Relaxed structures: C2/c Y2SiO5(10-1) on P63mc CuI(10-10)

1 cell of Y2SiO5(10-1) on 3 of CuI(10-10), with [010] along [0001]; the film is strained by +3.9% and +1.3% in the plane and −1.4% along its normal. The learned potential PET-MAD placed the film on the substrate, for up to three pairs of terminations. DFT then relaxed up to 6 Å on each side of the interface, with the rest of the substrate held and the rest of the film rigid, and the same atoms of each slab alone.

The strained slab of C2/c Y2SiO5(10-1) alone (80 O, 16 Si and 32 Y atoms), relaxed in r2SCAN+rVV10:
128
Lattice="0 6.9639 0 -12.6477 0 0 0 0 33.6" pbc="T T F"
O -2.112 3.738 7.044
O -8.435 6.193 7.049
O -12.149 4.709 7.253
O -5.825 5.221 7.253
Y -10.044 4.872 7.686
Y -3.721 5.056 7.688
Si -0.802 4.047 7.942
Si -7.125 5.881 7.946
O -3.307 0.164 8.013
O -9.63 2.799 8.011
O -6.692 0.276 8.81
Y -1.288 0.547 8.779
Y -7.612 2.414 8.78
O -0.369 2.686 8.804
O -7.74 4.726 9.004
O -1.417 5.199 9.004
O -11.697 0.253 9.479
O -5.373 2.71 9.478
Y -4.61 0.553 9.772
Y -10.934 2.411 9.769
O -10.608 4.752 9.896
O -4.285 5.175 9.899
O -2.398 0.474 10.572
O -8.723 2.487 10.573
Si -4.926 3.813 10.605
Si -11.249 6.113 10.604
Y -8.387 4.96 11.147
Y -2.063 4.964 11.146
O -3.618 3.255 11.406
O -9.943 6.669 11.408
O -6.181 4.2 11.55
O -12.504 5.722 11.548
O -4.852 0.737 12.065
O -11.175 2.227 12.059
O -1.078 3.145 12.225
O -7.402 6.774 12.228
Y -8.958 1.5 12.495
Y -2.631 1.462 12.493
Si -6.095 0.355 13.047
Si -12.418 2.6 13.043
O -8.592 3.87 13.014
O -2.267 6.057 13.011
O -0.361 1.264 13.825
O -6.702 1.693 13.826
Y -6.409 4.023 13.773
Y -0.079 5.902 13.769
O -11.952 3.729 14.126
O -5.622 6.185 14.124
O -4.254 3.737 14.482
O -10.57 6.194 14.483
O -3.175 1.267 14.785
O -9.515 1.697 14.785
Y -9.799 4.022 14.839
Y -3.468 5.899 14.834
Si -10.108 0.361 15.566
Si -3.784 2.605 15.562
O -7.611 3.872 15.594
O -1.286 6.049 15.592
Y -7.248 1.499 16.114
Y -0.923 1.456 16.113
O -2.477 3.142 16.377
O -8.801 6.765 16.37
O -11.359 0.774 16.519
O -5.039 2.208 16.514
O -10.031 4.233 17.087
O -3.714 5.668 17.081
O -12.594 3.301 17.227
O -6.27 6.645 17.236
Y -7.821 4.944 17.487
Y -1.501 4.982 17.488
O -1.135 0.388 18.008
O -7.457 2.575 18.005
Si -11.286 3.837 18.041
Si -4.961 6.082 18.037
Y -11.599 0.541 18.767
Y -5.269 2.42 18.762
O -5.551 4.746 18.818
O -11.892 5.175 18.819
O -4.495 0.247 19.12
O -10.813 2.703 19.118
O -9.444 0.255 19.475
O -3.113 2.712 19.477
Y -2.341 0.54 19.832
Y -8.659 2.417 19.827
O -8.365 4.749 19.779
O -2.058 5.179 19.778
O -0.153 0.39 20.588
O -6.476 2.567 20.586
Si -2.651 3.843 20.559
Si -8.975 6.087 20.556
Y -6.114 4.938 21.107
Y -12.439 4.981 21.107
O -1.343 3.283 21.364
O -7.668 6.623 21.37
O -3.891 4.22 21.544
O -10.218 5.702 21.535
O -8.886 2.236 22.046
O -2.562 0.716 22.05
O -11.449 3.184 22.183
O -5.125 6.737 22.183
Y -6.68 1.472 22.454
Y -0.355 1.478 22.456
Si -3.82 0.327 22.989
Si -10.143 2.625 22.986
O -6.345 3.959 23.036
O -0.024 5.959 23.036
O -10.786 1.264 23.69
O -4.463 1.687 23.696
Y -4.135 4.034 23.844
Y -10.456 5.881 23.839
O -9.699 3.723 24.117
O -3.377 6.191 24.121
O -0.989 1.254 24.605
O -7.317 1.698 24.599
O -2.065 3.758 24.826
Y -7.462 4.018 24.827
Y -1.137 5.898 24.831
O -8.387 6.157 24.822
O -5.439 3.64 25.61
O -11.758 6.274 25.606
Si -7.952 0.561 25.674
Si -1.628 2.391 25.679
Y -11.357 1.406 25.888
Y -5.033 1.549 25.893
O -9.247 1.251 26.348
O -2.922 1.7 26.353
O -6.642 0.25 26.573
O -0.317 2.705 26.575

The interface (30 Cu, 30 I, 80 O, 16 Si and 32 Y atoms), relaxed in r2SCAN+rVV10:
188
Lattice="0 6.9639 0 -12.6477 0 0 0 0 50.4" pbc="T T F"
I -8.581 4.54 6.547
I -4.365 4.54 6.547
I -0.149 4.54 6.547
I -11.005 1.147 7.809
I -6.789 1.147 7.809
I -2.573 1.147 7.809
Cu -10.685 3.825 7.822
Cu -6.469 3.825 7.822
Cu -2.253 3.825 7.822
Cu -8.959 6.647 7.87
Cu -4.743 6.647 7.87
Cu -0.527 6.647 7.87
Cu -10.466 0.07 10.084
Cu -6.25 0.07 10.084
Cu -2.034 0.07 10.084
I -10.545 4.436 10.332
I -6.33 4.436 10.332
I -2.114 4.436 10.332
I -8.432 0.901 11.493
I -4.216 0.901 11.493
I 0 0.901 11.493
Cu -8.432 3.484 11.493
Cu -4.216 3.484 11.493
Cu 0 3.484 11.493
Cu -8.432 0.002 13.927
Cu -4.216 0.002 13.927
Cu 0 0.002 13.927
I -8.432 4.383 13.927
I -4.216 4.383 13.927
I 0 4.383 13.927
I -10.54 0.901 15.144
I -6.324 0.901 15.144
I -2.108 0.901 15.144
Cu -10.54 3.484 15.144
Cu -6.324 3.484 15.144
Cu -2.108 3.484 15.144
Cu -10.54 0.002 17.578
Cu -6.324 0.002 17.578
Cu -2.108 0.002 17.578
I -10.54 4.383 17.578
I -6.324 4.383 17.578
I -2.108 4.383 17.578
I -8.44 0.984 18.626
I -4.202 0.966 18.728
I -0.005 0.954 18.705
Cu -8.442 3.555 18.841
Cu -4.177 3.551 18.903
Cu -0.04 3.497 19.211
Cu -8.585 0.075 20.997
Cu -4.155 0.201 21.206
Cu -0.056 1.774 21.177
Cu -2.015 3.347 21.184
I -8.459 4.498 21.227
Cu -10.757 3.337 21.324
I -4.291 4.572 21.268
I -0.046 4.965 21.358
I -6.445 1.066 22.071
I -10.479 1.054 22.373
I -2.199 1.198 22.55
Cu -6.431 3.613 22.631
O -6.271 4.399 24.407
O -0.044 6.572 24.526
O -12.003 2.29 24.913
Y -12.247 4.495 24.917
Y -5.806 6.589 24.878
O -5.523 1.819 25.024
O -10.218 4.43 25.415
O -3.82 6.641 25.424
Si -12.48 0.839 25.546
Si -6.093 3.255 25.579
Y -3.374 1.88 26.015
Y -9.763 2.27 25.988
O -1.201 1.133 26.407
O -7.508 3.012 26.356
O -11.169 0.519 26.498
O -4.825 3.69 26.514
O -8.517 0.233 26.811
O -2.165 3.92 26.817
O -6.041 6.212 27.014
O -12.345 4.882 27.074
Y -3.815 5.547 27.32
Y -10.163 5.582 27.288
Si -7.351 6.7 27.837
O -3.543 0.961 27.903
O -9.858 3.18 27.892
Si -1.02 4.407 27.873
Y -1.333 1.08 28.64
Y -7.67 3.067 28.62
O -8.021 5.42 28.655
O -1.703 5.689 28.673
O -6.931 0.904 28.892
O -0.62 3.243 28.935
O -11.872 0.878 29.408
O -5.548 3.265 29.399
O -10.786 5.355 29.638
O -4.476 5.757 29.637
Y -4.773 1.109 29.704
Y -11.088 3.041 29.703
Si -5.065 4.43 30.429
Si -11.389 6.674 30.432
O -2.567 0.985 30.459
O -8.892 3.162 30.461
Y -8.529 5.535 30.98
Y -2.204 5.578 30.98
O -10.082 0.269 31.237
O -3.758 3.893 31.244
O -6.32 4.826 31.38
O -12.64 6.26 31.385
O -4.995 1.366 31.947
O -11.312 2.801 31.954
O -7.551 0.39 32.103
O -1.227 3.733 32.093
Y -9.102 2.091 32.353
Y -2.782 2.052 32.355
Si -6.242 0.952 32.904
Si -12.566 3.197 32.907
O -8.738 4.46 32.872
O -2.416 6.646 32.874
Y -6.55 4.614 33.629
Y -0.232 6.493 33.633
O -0.526 1.86 33.686
O -6.832 2.288 33.685
O -12.094 4.331 33.985
O -5.776 6.787 33.986
O -4.394 4.322 34.344
O -10.725 6.779 34.342
O -3.339 1.855 34.645
O -9.646 2.286 34.646
Y -9.94 4.618 34.694
Y -3.622 6.494 34.699
Si -10.256 0.948 35.422
Si -3.932 3.192 35.426
O -7.757 4.467 35.453
O -1.434 6.644 35.455
Y -7.395 2.096 35.974
Y -1.072 2.053 35.974
O -8.949 0.411 36.237
O -2.624 3.751 36.23
O -11.511 1.344 36.374
O -5.182 2.778 36.379
O -10.185 4.848 36.941
O -3.855 6.283 36.948
O -6.417 0.251 37.087
O -0.094 3.872 37.097
Y -7.972 5.534 37.349
Y -1.645 5.573 37.347
O -1.281 0.978 37.866
O -7.606 3.164 37.868
Si -11.432 4.434 37.898
Si -5.109 6.679 37.901
Y -11.741 1.132 38.623
Y -5.423 3.011 38.627
O -5.716 5.342 38.68
O -12.023 5.77 38.679
O -4.638 0.865 38.948
O -10.95 3.281 38.937
O -9.552 0.921 39.418
O -3.228 3.222 39.412
O -2.13 5.675 39.65
Y -2.514 1.063 39.727
Y -8.839 3.08 39.733
O -8.458 5.429 39.651
O -0.326 0.969 40.43
O -6.651 3.176 40.434
Si -2.819 4.402 40.454
Si -9.145 6.702 40.455
Y -0.006 5.498 41.025
Y -6.332 5.61 41.023
O -4.143 4.909 41.232
O -10.469 6.196 41.234
O -8.018 0.207 41.539
O -1.69 3.93 41.533
O -5.341 0.532 41.866
O -11.661 3.61 41.861
O -2.671 1.179 41.992
O -8.994 2.964 41.997
Y -0.431 1.847 42.335
Y -6.754 2.298 42.339
Si -4.048 0.86 42.852
Si -10.372 3.285 42.854
O -6.277 4.457 42.885
O -12.599 6.651 42.885
Y -4.25 4.518 43.364
Y -10.571 6.594 43.363
O -10.901 1.849 43.496
O -4.573 2.297 43.497
O -10.155 4.532 43.855
O -3.825 6.578 43.852

The strained slab of C2/c Y2SiO5(10-1) alone (80 O, 16 Si and 32 Y atoms), relaxed in r2SCAN+rVV10:
128
Lattice="0 6.9639 0 -12.6477 0 0 0 0 33.6" pbc="T T F"
O -6.35 4.551 7.12
O -0.019 6.563 7.121
O -5.615 1.868 7.457
O -11.933 2.282 7.457
Y -12.259 4.5 7.61
Y -5.938 6.614 7.608
Si -12.458 0.854 8.117
Si -6.136 3.297 8.116
O -10.233 4.449 8.088
O -3.911 6.666 8.085
Y -3.43 1.852 8.635
Y -9.752 2.298 8.639
O -1.188 1.177 8.971
O -7.512 2.976 8.976
O -11.167 0.534 9.108
O -4.842 3.618 9.101
O -8.481 0.215 9.423
O -2.156 3.937 9.422
O -12.348 4.901 9.74
O -6.025 6.217 9.739
Y -3.847 5.507 9.94
Y -10.169 5.608 9.942
O -3.535 0.966 10.534
O -9.86 3.184 10.539
Si -1.036 4.411 10.511
Si -7.361 6.706 10.512
Y -1.34 1.075 11.241
Y -7.663 3.079 11.245
O -8.049 5.428 11.306
O -1.726 5.688 11.305
O -6.963 0.916 11.563
O -0.637 3.236 11.561
O -11.877 0.874 12.032
O -5.542 3.273 12.023
Y -4.769 1.106 12.339
Y -11.093 3.042 12.344
O -10.792 5.355 12.277
O -4.477 5.761 12.273
O -2.569 0.989 13.093
O -8.894 3.166 13.095
Si -5.067 4.433 13.063
Si -11.391 6.678 13.066
Y -8.531 5.539 13.615
Y -2.206 5.582 13.614
O -10.084 0.273 13.871
O -3.76 3.897 13.878
O -6.322 4.83 14.015
O -12.642 6.264 14.02
O -4.997 1.37 14.582
O -11.314 2.805 14.588
O -7.553 0.393 14.737
O -1.229 3.737 14.728
Y -9.104 2.094 14.988
Y -2.784 2.056 14.989
Si -6.244 0.956 15.538
Si -12.569 3.201 15.541
O -8.74 4.463 15.506
O -2.418 6.65 15.508
O -0.528 1.864 16.32
O -6.834 2.292 16.319
Y -6.552 4.618 16.263
Y -0.234 6.497 16.268
O -12.096 4.335 16.619
O -5.778 6.791 16.621
O -4.396 4.326 16.978
O -10.727 6.783 16.976
O -3.341 1.859 17.279
O -9.648 2.289 17.28
Y -9.942 4.622 17.328
Y -3.624 6.498 17.334
Si -10.258 0.951 18.057
Si -3.934 3.196 18.06
O -7.759 4.471 18.087
O -1.436 6.648 18.089
Y -7.397 2.1 18.608
Y -1.074 2.057 18.608
O -8.951 0.415 18.872
O -2.627 3.755 18.865
O -11.513 1.348 19.008
O -5.184 2.782 19.013
O -10.187 4.852 19.575
O -3.857 6.287 19.582
O -6.419 0.255 19.721
O -0.096 3.875 19.731
Y -7.974 5.538 19.983
Y -1.647 5.576 19.981
O -1.283 0.982 20.5
O -7.608 3.168 20.502
Si -11.434 4.438 20.532
Si -5.111 6.683 20.535
Y -11.743 1.136 21.257
Y -5.425 3.015 21.261
O -5.718 5.345 21.314
O -12.025 5.774 21.313
O -4.64 0.869 21.582
O -10.952 3.285 21.571
O -3.23 3.226 22.046
O -9.553 0.925 22.052
O -8.46 5.433 22.285
O -2.132 5.679 22.284
Y -2.516 1.067 22.362
Y -8.841 3.084 22.367
O -0.328 0.973 23.064
O -6.653 3.179 23.068
Si -2.821 4.406 23.088
Si -9.147 6.705 23.09
Y -0.009 5.502 23.659
Y -6.334 5.614 23.658
O -4.145 4.913 23.866
O -10.471 6.2 23.868
O -8.02 0.211 24.173
O -1.692 3.934 24.168
O -5.343 0.536 24.5
O -11.663 3.614 24.495
O -2.673 1.183 24.626
O -8.996 2.968 24.631
Y -0.433 1.851 24.969
Y -6.756 2.301 24.973
Si -4.05 0.864 25.487
Si -10.374 3.289 25.488
O -6.279 4.461 25.52
O -12.601 6.655 25.519
Y -4.252 4.522 25.998
Y -10.573 6.597 25.997
O -10.903 1.853 26.13
O -4.575 2.301 26.131
O -10.156 4.536 26.489
O -3.827 6.582 26.486
